Relaxed structures from a DFT study of interstitial W inside the layer in free-standing monolayer 2H-WSe2

They can include metastable forms and reference structures, such as a clean host or a free molecule. Learned potentials proposed many of the starting structures, and made any amorphous part.

A slab (Se162W82, charge -2, net moment 2 μB), relaxed in r2SCAN+rVV10:
244
Lattice="29.6926 0 0 -14.8463 25.7145 0 0 0 19" pbc="T T F"
Se -1.655 5.063 7.738
Se 1.655 5.063 7.738
Se -9.697 24.62 7.732
Se 9.697 24.62 7.732
Se 6.578 1.869 7.846
Se 9.896 1.895 7.837
Se 13.197 1.9 7.836
Se 16.496 1.9 7.836
Se 19.797 1.895 7.836
Se 23.114 1.869 7.846
Se 0 2.23 7.816
Se 8.224 4.748 7.844
Se 21.469 4.748 7.844
Se 11.538 4.754 7.837
Se 14.846 4.755 7.836
Se 18.154 4.754 7.837
Se 6.598 7.632 7.836
Se 9.893 7.608 7.837
Se 13.195 7.606 7.836
Se 16.498 7.606 7.836
Se 19.8 7.608 7.837
Se 23.094 7.632 7.836
Se -3.326 7.756 7.826
Se 0 7.812 7.839
Se 3.326 7.756 7.826
Se -4.965 10.539 7.831
Se 4.965 10.539 7.831
Se 8.252 10.479 7.835
Se 11.548 10.462 7.835
Se 14.846 10.459 7.835
Se 18.145 10.462 7.835
Se 21.441 10.479 7.835
Se -1.658 10.585 7.824
Se 1.658 10.586 7.824
Se 9.899 13.321 7.834
Se 13.197 13.313 7.835
Se 16.495 13.313 7.835
Se 19.794 13.321 7.834
Se -6.604 13.351 7.83
Se -3.304 13.382 7.829
Se 0 13.396 7.829
Se 3.304 13.382 7.829
Se 6.604 13.351 7.83
Se -8.238 16.174 7.832
Se -4.939 16.195 7.829
Se -1.646 16.215 7.829
Se 1.646 16.215 7.829
Se 4.939 16.195 7.829
Se 8.238 16.174 7.832
Se 11.542 16.165 7.835
Se 14.846 16.166 7.835
Se 18.151 16.165 7.835
Se -9.869 19.002 7.829
Se -6.562 19.013 7.828
Se -3.281 19.043 7.829
Se 3.281 19.043 7.829
Se 6.562 19.013 7.828
Se 9.869 19.002 7.83
Se 13.182 19.011 7.841
Se 16.511 19.011 7.841
Se 0 19.052 7.829
Se -11.481 21.839 7.831
Se -8.17 21.824 7.832
Se 8.17 21.824 7.832
Se 11.481 21.839 7.831
Se 14.846 21.845 7.833
Se -4.906 21.876 7.827
Se -1.636 21.896 7.831
Se 1.637 21.896 7.831
Se 4.906 21.877 7.827
Se -6.522 24.724 7.837
Se -3.269 24.747 7.83
Se 3.269 24.748 7.83
Se 6.522 24.724 7.837
Se 0 24.756 7.83
Se 3.195 1.832 7.916
Se 26.497 1.832 7.916
Se 4.907 4.772 7.859
Se 24.785 4.772 7.858
Se -13.096 24.658 7.872
Se 13.096 24.658 7.871
W 1.324 0.798 9.5
W 28.369 0.797 9.5
W 4.931 2.834 9.5
W 8.237 2.833 9.5
W 11.545 2.849 9.5
W 18.148 2.849 9.5
W 21.456 2.833 9.5
W 24.762 2.834 9.5
W 14.846 2.852 9.5
W -1.642 3.351 9.5
W 1.642 3.351 9.5
W 6.579 5.726 9.5
W 9.885 5.703 9.5
W 13.194 5.704 9.5
W 16.499 5.704 9.5
W 19.808 5.703 9.5
W 23.113 5.726 9.5
W -3.27 5.874 9.5
W 0 5.916 9.5
W 3.27 5.874 9.5
W -4.976 8.648 9.5
W 4.976 8.648 9.5
W 8.249 8.575 9.5
W 11.546 8.559 9.5
W 14.846 8.556 9.5
W 18.146 8.559 9.5
W 21.443 8.575 9.5
W -1.679 8.715 9.5
W 1.678 8.715 9.5
W 9.901 11.42 9.5
W 13.197 11.41 9.5
W 16.496 11.41 9.5
W 19.791 11.42 9.5
W -6.612 11.459 9.5
W -3.311 11.497 9.5
W 0 11.513 9.5
W 3.311 11.497 9.5
W 6.612 11.459 9.5
W -4.953 14.306 9.5
W -1.652 14.327 9.5
W 1.652 14.327 9.5
W 4.953 14.306 9.5
W 8.25 14.281 9.5
W 11.546 14.264 9.5
W 14.846 14.263 9.5
W 18.146 14.264 9.5
W 21.443 14.281 9.5
W -6.582 17.123 9.5
W -3.292 17.149 9.5
W 3.292 17.149 9.5
W 6.582 17.123 9.5
W 9.883 17.111 9.5
W 13.191 17.108 9.5
W 16.501 17.108 9.5
W 19.81 17.111 9.5
W 0 17.159 9.5
W -11.501 19.95 9.5
W -8.204 19.933 9.5
W 8.205 19.934 9.5
W 11.501 19.95 9.5
W -4.92 19.979 9.5
W -1.64 19.996 9.5
W 1.64 19.996 9.5
W 4.921 19.979 9.5
W 14.846 19.956 9.5
W 13.161 22.709 9.5
W 16.532 22.708 9.5
W -9.789 22.79 9.5
W -6.536 22.81 9.5
W -3.274 22.842 9.5
W 3.274 22.842 9.5
W 6.536 22.81 9.5
W 9.789 22.79 9.5
W 0 22.853 9.5
W -11.202 25.416 9.5
W 11.202 25.416 9.5
W -8.188 25.629 9.5
W 8.188 25.629 9.5
W -4.901 25.7 9.5
W -1.637 25.706 9.5
W 1.637 25.706 9.5
W 4.901 25.7 9.5
Se 3.196 1.832 11.084
Se 26.497 1.833 11.084
Se 4.907 4.772 11.141
Se 24.785 4.772 11.141
Se -13.096 24.658 11.129
Se 13.096 24.658 11.129
Se 6.579 1.869 11.154
Se 9.896 1.895 11.163
Se 13.197 1.9 11.163
Se 16.496 1.9 11.163
Se 19.797 1.895 11.163
Se 23.114 1.869 11.154
Se 0 2.23 11.184
Se 8.224 4.748 11.156
Se 21.469 4.748 11.156
Se 11.538 4.754 11.162
Se 14.846 4.755 11.164
Se 18.154 4.754 11.162
Se 6.598 7.632 11.163
Se 9.893 7.608 11.162
Se 13.195 7.606 11.164
Se 16.498 7.606 11.164
Se 19.8 7.608 11.163
Se 23.094 7.632 11.163
Se -3.326 7.756 11.173
Se 0 7.812 11.161
Se 3.326 7.756 11.174
Se -4.965 10.539 11.169
Se 4.965 10.539 11.169
Se 8.252 10.479 11.165
Se 11.548 10.462 11.165
Se 14.846 10.459 11.165
Se 18.145 10.462 11.165
Se 21.441 10.479 11.165
Se -1.658 10.585 11.176
Se 1.658 10.586 11.176
Se 9.899 13.321 11.166
Se 13.197 13.313 11.164
Se 16.495 13.313 11.164
Se 19.794 13.321 11.166
Se -6.604 13.351 11.169
Se -3.304 13.382 11.171
Se 0 13.396 11.171
Se 3.304 13.382 11.171
Se 6.604 13.351 11.169
Se -8.238 16.174 11.168
Se -4.939 16.195 11.171
Se -1.646 16.215 11.171
Se 1.646 16.215 11.171
Se 4.939 16.195 11.171
Se 8.238 16.174 11.168
Se 11.542 16.165 11.165
Se 14.846 16.166 11.165
Se 18.151 16.165 11.165
Se -9.869 19.002 11.17
Se -6.562 19.013 11.171
Se -3.281 19.043 11.17
Se 3.281 19.043 11.17
Se 6.562 19.013 11.171
Se 9.869 19.002 11.17
Se 13.182 19.011 11.159
Se 16.511 19.011 11.159
Se 0 19.052 11.171
Se -11.481 21.839 11.169
Se -8.17 21.824 11.167
Se 8.17 21.824 11.167
Se 11.481 21.839 11.169
Se 14.846 21.845 11.167
Se -4.906 21.876 11.173
Se -1.636 21.896 11.169
Se 1.637 21.896 11.169
Se 4.906 21.877 11.173
Se -6.522 24.724 11.163
Se -3.269 24.747 11.169
Se 3.269 24.748 11.169
Se 6.522 24.724 11.163
Se 0 24.756 11.169
Se -1.656 5.063 11.262
Se 1.655 5.063 11.263
Se -9.697 24.62 11.268
Se 9.697 24.62 11.268
